Relaxed structures from a DFT study of Cu on Ti's site at the prismatic ⟨a⟩ edge dislocation in Ti (P63/mmc)

They can include metastable forms and reference structures, such as a clean host or a free molecule. Learned potentials proposed many of the starting structures, and made any amorphous part.

The defect in the dipole's cell (CuTi647), relaxed in PBEsol with the first 414 atoms held:
648
Lattice="39.0903 0 0 1.3669 30.2865 0 0 0 9.1859" pbc="T T T"
Ti 23.411 1.481 0.001
Ti 35.373 1.464 0.001
Ti 38.375 1.549 0.001
Ti 20.424 1.571 0.001
Ti 2.349 1.72 0.001
Ti 17.387 1.731 0.001
Ti 5.351 1.794 0.001
Ti 8.366 1.8 0.001
Ti 11.387 1.804 0.001
Ti 14.396 1.802 0.001
Ti 24.913 3.932 0.001
Ti 27.893 3.876 0.001
Ti 30.874 3.868 0.001
Ti 33.861 3.909 0.001
Ti 21.937 4.013 0.001
Ti 36.849 3.979 0.001
Ti 0.764 4.079 0.001
Ti 18.945 4.115 0.001
Ti 3.854 4.269 0.001
Ti 6.862 4.295 0.001
Ti 9.87 4.295 0.001
Ti 12.877 4.305 0.001
Ti 15.878 4.289 0.001
Ti 26.432 6.398 0.001
Ti 29.382 6.362 0.001
Ti 32.337 6.375 0.001
Ti 35.302 6.436 0.001
Ti 23.477 6.478 0.001
Ti 38.282 6.525 0.001
Ti 2.228 6.642 0.002
Ti 20.506 6.574 0.001
Ti 17.483 6.685 0.001
Ti 5.391 6.898 0.001
Ti 8.375 6.884 0.002
Ti 11.351 6.891 0.001
Ti 14.333 6.92 0.001
Ti 27.943 8.894 0.002
Ti 30.827 8.877 0.002
Ti 33.71 8.913 0.002
Ti 25.071 8.961 0.001
Ti 36.578 9 0.001
Ti 22.211 9.059 0.001
Ti 39.423 9.109 0.001
Ti 19.377 9.171 0.001
Ti 3.113 9.296 0.001
Ti 16.602 9.344 0.001
Ti 5.839 9.607 0.001
Ti 8.523 9.632 0
Ti 11.192 9.638 0.001
Ti 13.875 9.627 0
Ti 20.923 11.703 0.001
Ti 1.561 11.802 0.001
Ti 18.141 11.864 0.001
Ti 4.327 12.024 0.001
Ti 15.372 12.058 0
Ti 7.117 12.158 0
Ti 9.85 12.176 0
Ti 12.583 12.172 0
Ti 19.621 14.385 0.001
Ti 2.85 14.49 0
Ti 16.836 14.532 0
Ti 5.649 14.619 0
Ti 14.035 14.642 0
Ti 8.451 14.713 0
Ti 11.234 14.721 0
Ti 18.288 17.035 0.001
Ti 4.19 17.102 0
Ti 15.478 17.134 0
Ti 7.008 17.199 0
Ti 12.66 17.216 0
Ti 9.834 17.254 0
Ti 16.933 19.626 0.001
Ti 5.546 19.679 0
Ti 8.393 19.742 0
Ti 14.098 19.705 0
Ti 11.25 19.751 0
Ti 4.048 22.139 0
Ti 18.423 22.095 0.001
Ti 6.919 22.209 0
Ti 9.806 22.24 0
Ti 12.693 22.23 0
Ti 15.567 22.177 0
Ti 17.145 24.63 0.001
Ti 5.343 24.656 0.001
Ti 8.299 24.703 0.001
Ti 11.252 24.716 0.001
Ti 14.201 24.69 0
Ti 3.774 27.076 0.001
Ti 6.763 27.138 0.001
Ti 15.732 27.129 0.001
Ti 18.709 27.059 0.001
Ti 9.754 27.17 0.001
Ti 12.748 27.167 0.001
Ti 2.236 29.48 0.001
Ti 20.234 29.476 0.001
Ti 5.241 29.573 0.001
Ti 8.236 29.614 0.001
Ti 11.249 29.623 0.001
Ti 14.257 29.614 0.001
Ti 17.243 29.571 0.001
Ti 21.884 0.766 2.297
Ti 36.899 0.769 2.298
Ti 0.867 0.935 2.298
Ti 18.854 0.921 2.297
Ti 3.864 1.004 2.298
Ti 6.856 1.041 2.298
Ti 9.875 1.048 2.298
Ti 12.889 1.037 2.298
Ti 15.872 0.995 2.297
Ti 26.385 3.129 2.298
Ti 29.379 3.104 2.298
Ti 32.376 3.125 2.298
Ti 23.403 3.187 2.298
Ti 35.368 3.178 2.298
Ti 20.412 3.292 2.297
Ti 38.373 3.281 2.298
Ti 2.346 3.454 2.298
Ti 5.339 3.489 2.298
Ti 8.357 3.471 2.298
Ti 11.383 3.473 2.298
Ti 14.395 3.491 2.297
Ti 17.376 3.454 2.297
Ti 24.949 5.619 2.298
Ti 27.9 5.572 2.298
Ti 30.854 5.567 2.298
Ti 33.814 5.604 2.298
Ti 22 5.694 2.297
Ti 36.776 5.669 2.298
Ti 0.678 5.772 2.298
Ti 19.022 5.796 2.297
Ti 3.771 5.925 2.298
Ti 6.843 5.861 2.298
Ti 9.865 5.852 2.298
Ti 12.887 5.869 2.298
Ti 15.95 5.94 2.297
Ti 29.377 8.042 2.298
Ti 23.627 8.146 2.298
Ti 26.494 8.072 2.298
Ti 32.266 8.056 2.298
Ti 35.148 8.111 2.298
Ti 20.787 8.239 2.297
Ti 38.002 8.199 2.298
Ti 1.756 8.311 2.298
Ti 7.156 8.42 2.299
Ti 9.861 8.409 2.297
Ti 12.566 8.43 2.298
Ti 17.958 8.35 2.297
Ti 4.507 8.522 2.297
Ti 15.214 8.545 2.297
Ti 25.107 10.613 2.298
Ti 22.278 10.708 2.297
Ti 36.501 10.655 2.298
Ti 19.467 10.822 2.297
Ti 39.325 10.765 2.298
Ti 3.027 10.933 2.298
Ti 8.491 11.031 2.296
Ti 11.216 11.036 2.297
Ti 16.682 10.976 2.297
Ti 5.783 11.106 2.297
Ti 13.925 11.126 2.296
Ti 20.94 13.322 2.297
Ti 1.539 13.408 2.297
Ti 18.159 13.468 2.297
Ti 4.312 13.583 2.297
Ti 15.382 13.616 2.296
Ti 7.101 13.678 2.296
Ti 9.845 13.676 2.296
Ti 12.59 13.691 2.296
Ti 19.62 15.993 2.297
Ti 2.842 16.089 2.297
Ti 16.836 16.133 2.297
Ti 5.642 16.208 2.297
Ti 14.029 16.231 2.296
Ti 8.444 16.283 2.297
Ti 11.225 16.29 2.296
Ti 4.16 18.729 2.297
Ti 18.306 18.656 2.297
Ti 6.988 18.82 2.297
Ti 12.653 18.835 2.297
Ti 15.484 18.76 2.297
Ti 9.82 18.866 2.297
Ti 5.482 21.335 2.297
Ti 16.987 21.277 2.297
Ti 8.358 21.395 2.297
Ti 11.242 21.402 2.297
Ti 14.12 21.357 2.297
Ti 3.851 23.811 2.297
Ti 15.668 23.847 2.297
Ti 18.626 23.76 2.297
Ti 6.816 23.886 2.297
Ti 9.772 23.919 2.297
Ti 12.721 23.905 2.297
Ti 20.179 26.227 2.297
Ti 2.291 26.268 2.297
Ti 5.279 26.346 2.297
Ti 17.201 26.312 2.297
Ti 8.265 26.399 2.297
Ti 11.247 26.414 2.297
Ti 14.226 26.38 2.297
Ti 21.695 28.668 2.297
Ti 39.85 28.698 2.297
Ti 3.764 28.789 2.297
Ti 6.75 28.849 2.297
Ti 15.731 28.833 2.297
Ti 18.706 28.764 2.297
Ti 9.744 28.885 2.297
Ti 12.745 28.879 2.297
Ti 23.411 1.481 4.594
Ti 35.373 1.464 4.594
Ti 38.375 1.549 4.594
Ti 20.424 1.571 4.594
Ti 2.349 1.72 4.594
Ti 17.387 1.73 4.594
Ti 5.351 1.794 4.594
Ti 8.366 1.8 4.594
Ti 11.387 1.803 4.594
Ti 14.396 1.802 4.594
Ti 24.913 3.932 4.594
Ti 27.893 3.875 4.594
Ti 30.874 3.868 4.594
Ti 33.861 3.909 4.594
Ti 21.937 4.013 4.594
Ti 36.849 3.979 4.594
Ti 0.764 4.079 4.594
Ti 18.945 4.115 4.594
Ti 3.854 4.269 4.594
Ti 6.862 4.295 4.594
Ti 9.87 4.295 4.594
Ti 12.877 4.305 4.594
Ti 15.878 4.289 4.594
Ti 26.432 6.398 4.594
Ti 29.382 6.362 4.594
Ti 32.337 6.375 4.594
Ti 35.302 6.436 4.594
Ti 23.477 6.478 4.594
Ti 38.282 6.525 4.594
Ti 2.228 6.642 4.595
Ti 20.506 6.574 4.594
Ti 17.483 6.685 4.594
Ti 5.39 6.898 4.594
Ti 8.375 6.884 4.595
Ti 11.351 6.89 4.594
Ti 14.332 6.92 4.594
Ti 27.943 8.894 4.594
Ti 30.827 8.877 4.595
Ti 33.71 8.913 4.595
Ti 25.071 8.961 4.594
Ti 36.578 9 4.594
Ti 22.211 9.059 4.594
Ti 39.423 9.109 4.594
Ti 19.377 9.171 4.594
Ti 3.113 9.296 4.594
Ti 16.602 9.344 4.594
Ti 5.839 9.607 4.594
Ti 8.523 9.632 4.593
Ti 11.192 9.638 4.594
Ti 13.875 9.628 4.593
Ti 20.923 11.703 4.594
Ti 1.561 11.802 4.594
Ti 18.142 11.864 4.594
Ti 4.327 12.024 4.593
Ti 15.372 12.058 4.593
Ti 7.117 12.158 4.593
Ti 9.85 12.176 4.593
Ti 12.583 12.172 4.593
Ti 19.621 14.385 4.594
Ti 2.85 14.49 4.593
Ti 16.836 14.532 4.593
Ti 5.649 14.619 4.593
Ti 14.035 14.642 4.593
Ti 8.451 14.714 4.593
Ti 11.234 14.721 4.593
Ti 18.288 17.035 4.594
Ti 4.19 17.102 4.593
Ti 15.478 17.134 4.593
Ti 7.008 17.199 4.593
Ti 12.66 17.216 4.593
Ti 9.834 17.254 4.593
Ti 16.933 19.626 4.593
Ti 5.546 19.679 4.593
Ti 8.393 19.742 4.593
Ti 14.098 19.705 4.593
Ti 11.25 19.751 4.593
Ti 4.048 22.139 4.593
Ti 18.423 22.095 4.593
Ti 6.919 22.209 4.593
Ti 9.806 22.24 4.593
Ti 12.693 22.23 4.593
Ti 15.567 22.177 4.593
Ti 17.145 24.63 4.593
Ti 5.343 24.656 4.594
Ti 8.299 24.703 4.593
Ti 11.252 24.716 4.593
Ti 14.201 24.69 4.593
Ti 3.774 27.076 4.594
Ti 6.763 27.138 4.594
Ti 15.732 27.129 4.594
Ti 18.709 27.059 4.594
Ti 9.754 27.17 4.594
Ti 12.748 27.167 4.594
Ti 2.236 29.48 4.594
Ti 20.234 29.476 4.594
Ti 5.241 29.573 4.594
Ti 8.236 29.614 4.594
Ti 11.249 29.623 4.594
Ti 14.257 29.615 4.594
Ti 17.243 29.571 4.594
Ti 21.884 0.766 6.89
Ti 36.899 0.769 6.89
Ti 0.867 0.935 6.891
Ti 18.854 0.92 6.89
Ti 3.864 1.004 6.89
Ti 6.856 1.041 6.891
Ti 9.875 1.048 6.891
Ti 12.889 1.037 6.89
Ti 15.872 0.995 6.89
Ti 26.385 3.129 6.891
Ti 29.379 3.104 6.891
Ti 32.376 3.125 6.891
Ti 23.403 3.187 6.89
Ti 35.368 3.178 6.891
Ti 20.412 3.292 6.89
Ti 38.373 3.281 6.891
Ti 2.346 3.454 6.891
Ti 5.339 3.489 6.891
Ti 8.357 3.471 6.891
Ti 11.383 3.473 6.891
Ti 14.395 3.491 6.89
Ti 17.376 3.454 6.89
Ti 24.949 5.619 6.891
Ti 27.901 5.572 6.891
Ti 30.854 5.567 6.891
Ti 33.814 5.604 6.891
Ti 22 5.694 6.89
Ti 36.776 5.669 6.891
Ti 0.678 5.773 6.891
Ti 19.022 5.796 6.89
Ti 3.771 5.925 6.891
Ti 6.843 5.861 6.89
Ti 9.865 5.852 6.891
Ti 12.887 5.869 6.891
Ti 15.95 5.94 6.89
Ti 29.377 8.042 6.891
Ti 23.627 8.146 6.891
Ti 26.494 8.072 6.891
Ti 32.266 8.056 6.891
Ti 35.148 8.111 6.891
Ti 20.787 8.239 6.89
Ti 38.002 8.199 6.891
Ti 1.756 8.311 6.891
Ti 7.156 8.42 6.893
Ti 9.861 8.409 6.89
Ti 12.566 8.43 6.89
Ti 17.958 8.35 6.89
Ti 4.507 8.522 6.89
Ti 15.214 8.545 6.89
Ti 25.107 10.613 6.891
Ti 22.278 10.708 6.89
Ti 36.501 10.655 6.891
Ti 19.467 10.822 6.89
Ti 39.325 10.765 6.891
Ti 3.027 10.933 6.891
Ti 8.491 11.031 6.889
Ti 11.216 11.037 6.89
Ti 16.682 10.977 6.89
Ti 5.783 11.106 6.89
Ti 13.925 11.126 6.889
Ti 20.94 13.322 6.89
Ti 1.539 13.408 6.89
Ti 18.159 13.468 6.89
Ti 4.312 13.583 6.89
Ti 15.382 13.616 6.889
Ti 7.101 13.678 6.889
Ti 9.845 13.676 6.89
Ti 12.59 13.691 6.889
Ti 19.62 15.993 6.89
Ti 2.842 16.089 6.89
Ti 16.835 16.133 6.89
Ti 5.642 16.209 6.89
Ti 14.029 16.231 6.89
Ti 8.444 16.283 6.89
Ti 11.226 16.29 6.89
Ti 4.16 18.729 6.89
Ti 18.306 18.656 6.89
Ti 6.988 18.82 6.89
Ti 12.653 18.835 6.89
Ti 15.484 18.76 6.89
Ti 9.82 18.866 6.89
Ti 5.482 21.335 6.89
Ti 16.987 21.277 6.89
Ti 8.358 21.395 6.89
Ti 11.242 21.402 6.89
Ti 14.12 21.357 6.89
Ti 3.851 23.811 6.89
Ti 15.668 23.847 6.89
Ti 18.626 23.76 6.89
Ti 6.816 23.886 6.89
Ti 9.772 23.919 6.89
Ti 12.721 23.905 6.89
Ti 20.179 26.227 6.89
Ti 2.291 26.268 6.89
Ti 5.279 26.346 6.89
Ti 17.201 26.312 6.89
Ti 8.265 26.399 6.89
Ti 11.247 26.414 6.89
Ti 14.226 26.38 6.89
Ti 21.695 28.668 6.89
Ti 39.85 28.698 6.89
Ti 3.764 28.789 6.89
Ti 6.75 28.849 6.89
Ti 15.731 28.832 6.89
Ti 18.706 28.764 6.89
Ti 9.744 28.885 6.89
Ti 12.745 28.879 6.89
Ti 26.393 1.416 0.002
Ti 32.383 1.408 0.002
Ti 29.385 11.421 0
Ti 32.226 11.431 0.001
Ti 26.554 11.483 0.002
Ti 35.055 11.511 0.002
Ti 23.728 11.574 0.001
Ti 37.87 11.626 0.001
Ti 30.79 13.968 0.004
Ti 25.187 14.101 0.001
Ti 36.389 14.142 0.001
Ti 22.4 14.23 0.002
Ti 39.163 14.312 0.002
Ti 26.627 16.616 0.011
Ti 29.422 16.563 0.001
Ti 32.133 16.569 0.003
Ti 34.929 16.644 0.011
Ti 22.559 19.41 0.004
Ti 19.756 19.526 0.001
Ti 38.986 19.471 0.004
Ti 2.712 19.585 0.001
Ti 24.084 21.892 0.005
Ti 37.448 21.935 0.006
Ti 29.248 24.375 0.019
Ti 32.28 24.378 0.02
Ti 20.095 24.548 0.001
Ti 23.079 24.452 0.011
Ti 38.476 24.48 0.011
Ti 2.381 24.58 0.001
Ti 24.735 26.791 0.002
Ti 27.73 26.762 0.007
Ti 33.793 26.763 0.007
Ti 36.797 26.794 0.002
Ti 21.699 26.948 -0.001
Ti 39.859 26.966 0
Ti 29.246 29.215 0.001
Ti 32.267 29.213 0.002
Ti 23.265 29.322 0.002
Ti 38.268 29.314 0.003
Ti 26.822 21.718 0.065
Ti 34.704 21.732 0.06
Ti 30.77 19.334 0.151
Ti 24.878 0.68 2.297
Ti 27.879 0.65 2.297
Ti 30.888 0.651 2.297
Ti 33.894 0.681 2.297
Ti 27.949 10.55 2.297
Ti 30.804 10.539 2.297
Ti 33.66 10.572 2.298
Ti 29.37 13.044 2.296
Ti 26.554 13.114 2.296
Ti 32.214 13.056 2.296
Ti 35.03 13.145 2.297
Ti 23.74 13.197 2.297
Ti 37.843 13.246 2.297
Ti 27.985 15.604 2.294
Ti 30.782 15.557 2.294
Ti 33.579 15.625 2.295
Ti 25.178 15.703 2.295
Ti 36.387 15.745 2.296
Ti 22.398 15.841 2.296
Ti 39.16 15.917 2.297
Ti 29.379 18.099 2.293
Ti 32.168 18.109 2.294
Ti 26.639 18.206 2.294
Ti 34.912 18.239 2.294
Ti 23.888 18.349 2.295
Ti 37.659 18.413 2.296
Ti 21.106 18.516 2.296
Ti 1.35 18.6 2.296
Ti 28.257 20.619 2.294
Ti 33.282 20.633 2.295
Ti 25.436 20.836 2.294
Cu 30.767 20.772 2.293
Ti 36.098 20.888 2.295
Ti 22.669 21.058 2.295
Ti 38.869 21.125 2.296
Ti 2.613 21.238 2.296
Ti 19.848 21.173 2.296
Ti 30.767 23.34 2.294
Ti 27.729 23.378 2.295
Ti 33.801 23.389 2.294
Ti 24.668 23.554 2.296
Ti 36.884 23.6 2.296
Ti 21.601 23.657 2.296
Ti 39.959 23.71 2.296
Ti 26.24 25.965 2.296
Ti 29.273 25.974 2.295
Ti 32.248 25.978 2.295
Ti 35.284 25.983 2.296
Ti 23.168 26.133 2.296
Ti 38.379 26.173 2.297
Ti 24.74 28.518 2.297
Ti 27.731 28.465 2.296
Ti 30.755 28.456 2.296
Ti 33.781 28.471 2.296
Ti 36.78 28.531 2.297
Ti 30.769 19.333 4.435
Ti 26.822 21.718 4.52
Ti 34.704 21.732 4.529
Ti 26.393 1.416 4.593
Ti 29.386 1.383 4.597
Ti 32.383 1.407 4.593
Ti 29.385 11.421 4.593
Ti 32.226 11.431 4.593
Ti 26.554 11.483 4.593
Ti 35.055 11.511 4.593
Ti 23.729 11.574 4.594
Ti 37.87 11.626 4.595
Ti 27.995 14.019 4.594
Ti 30.79 13.968 4.586
Ti 33.584 14.038 4.595
Ti 25.187 14.101 4.591
Ti 36.389 14.142 4.592
Ti 22.4 14.23 4.592
Ti 39.162 14.312 4.592
Ti 26.627 16.616 4.579
Ti 29.422 16.562 4.587
Ti 32.133 16.57 4.587
Ti 34.929 16.644 4.579
Ti 23.857 16.759 4.597
Ti 37.694 16.82 4.598
Ti 21.082 16.905 4.596
Ti 1.383 16.986 4.596
Ti 28.068 19.101 4.601
Ti 33.471 19.111 4.602
Ti 25.329 19.258 4.612
Ti 36.209 19.301 4.612
Ti 22.559 19.41 4.587
Ti 19.756 19.526 4.592
Ti 38.986 19.471 4.587
Ti 2.712 19.585 4.592
Ti 24.085 21.892 4.584
Ti 37.448 21.935 4.585
Ti 1.195 22.045 4.596
Ti 21.263 21.999 4.597
Ti 26.18 24.325 4.609
Ti 35.358 24.336 4.609
Ti 29.248 24.375 4.57
Ti 32.28 24.378 4.57
Ti 20.095 24.548 4.593
Ti 23.079 24.452 4.581
Ti 38.476 24.48 4.582
Ti 2.381 24.58 4.593
Ti 24.735 26.791 4.591
Ti 27.73 26.762 4.584
Ti 30.76 26.78 4.609
Ti 33.792 26.763 4.585
Ti 36.797 26.794 4.591
Ti 21.698 26.948 4.594
Ti 39.86 26.966 4.594
Ti 29.246 29.214 4.591
Ti 32.267 29.213 4.591
Ti 35.268 29.246 4.597
Ti 23.265 29.322 4.592
Ti 26.251 29.251 4.597
Ti 38.268 29.314 4.592
Ti 29.41 21.837 4.658
Ti 32.116 21.841 4.657
Ti 27.87 0.646 6.89
Ti 30.897 0.647 6.89
Ti 24.879 0.682 6.89
Ti 33.893 0.684 6.89
Ti 27.948 10.55 6.89
Ti 30.805 10.535 6.89
Ti 33.661 10.573 6.891
Ti 29.372 13.04 6.889
Ti 26.55 13.11 6.889
Ti 32.212 13.051 6.889
Ti 35.034 13.14 6.89
Ti 23.738 13.199 6.89
Ti 37.845 13.249 6.89
Ti 30.782 15.539 6.887
Ti 27.982 15.614 6.888
Ti 33.582 15.636 6.888
Ti 25.188 15.697 6.888
Ti 36.376 15.738 6.889
Ti 22.399 15.833 6.889
Ti 39.16 15.908 6.89
Ti 29.451 18.078 6.886
Ti 32.097 18.086 6.888
Ti 26.649 18.156 6.887
Ti 34.903 18.187 6.888
Ti 23.87 18.36 6.888
Ti 37.677 18.424 6.889
Ti 21.108 18.527 6.889
Ti 1.348 18.61 6.889
Ti 28.094 20.593 6.887
Ti 30.765 20.606 6.885
Ti 33.439 20.609 6.887
Ti 25.449 20.917 6.887
Ti 22.683 21.049 6.888
Ti 36.085 20.967 6.888
Ti 38.857 21.117 6.889
Ti 2.616 21.238 6.889
Ti 19.845 21.173 6.889
Ti 27.797 23.302 6.888
Ti 33.735 23.318 6.888
Ti 30.765 23.401 6.888
Ti 24.595 23.566 6.889
Ti 36.953 23.612 6.888
Ti 21.606 23.669 6.889
Ti 39.954 23.722 6.889
Ti 29.227 25.944 6.888
Ti 32.293 25.948 6.888
Ti 26.237 25.981 6.889
Ti 35.288 25.998 6.889
Ti 23.173 26.123 6.889
Ti 38.375 26.163 6.889
Ti 24.729 28.516 6.89
Ti 27.741 28.451 6.889
Ti 30.755 28.467 6.889
Ti 33.77 28.458 6.889
Ti 36.791 28.53 6.89
Ti 29.41 21.836 9.115
Ti 32.117 21.841 9.117
Ti 29.386 1.383 9.184
Ti 27.995 14.019 9.182
Ti 33.584 14.038 9.183
Ti 23.857 16.759 9.18
Ti 37.694 16.82 9.18
Ti 21.082 16.905 9.183
Ti 1.383 16.986 9.183
Ti 28.068 19.1 9.173
Ti 33.471 19.111 9.172
Ti 25.329 19.258 9.163
Ti 36.21 19.301 9.164
Ti 1.195 22.045 9.182
Ti 21.263 21.999 9.181
Ti 26.179 24.325 9.167
Ti 35.358 24.335 9.168
Ti 30.76 26.781 9.168
Ti 35.268 29.247 9.182
Ti 26.251 29.251 9.182
